Computed properties of Ba2CuS3 (P-6)

Ba2CuS3 was built from Ba2CuSe3 (P-6; itself a randomly generated crystal) by replacing Se by S.

The geometry is from PBEsol (VASP, 500 eV cutoff) under symmetry constraints. Values from the machine-learned potential PET-OMat-S follow a separate relaxation.

Computing times, on virtual CPUs of a shared server
Method | k-points | One run
PBEsol (VASP) | 6×6×8 | 5.2 min on 1 CPU
PET-OMat-S | n/a | under 1 s on 1 CPU
One run is the wall time to compute the 6-atom cell from scratch, at fixed geometry with those k-points, plus any analysis of its bands, orbitals and charges, which differs between methods.

A machine-learned potential finds that this structure, once disturbed, distorts and gains at least 201 meV per atom. The density of states is a broadened average over interpolated bands, and can be 20% or more from the value at the Fermi level itself. The formation energy's elemental references include the S8 molecule.

The crystal is hexagonal (P-6). Its primitive cell in JSON:
{"lattice_angstrom": [[7.0951, 0.0, 0.0], [-3.5475, 6.1445, 0.0], [0.0, 0.0, 4.6624]], "species": ["Cu", "S", "S", "S", "Ba", "Ba"], "fractional": [[0.0, 0.0, 0.5], [0.0882, 0.3412, 0.5], [0.6588, 0.747, 0.5], [0.253, 0.9118, 0.5], [0.6667, 0.3333, 0.5], [0.3333, 0.6667, 0.0]]}

Method | Formation energy (eV/atom) | Volume per atom (Å³) | Density of states at E_F (states/eV per atom)
PBEsol | −1.074 | 33.88 | 1.57
PET-OMat-S | −1.132 | 35.60 | n/a

It has no band gap in PBEsol, and the states at the Fermi level are mainly S p and Cu d.

At 0 K, PET-OMat-S finds it unstable, with imaginary vibration at the zone centre (down to 28i cm⁻¹).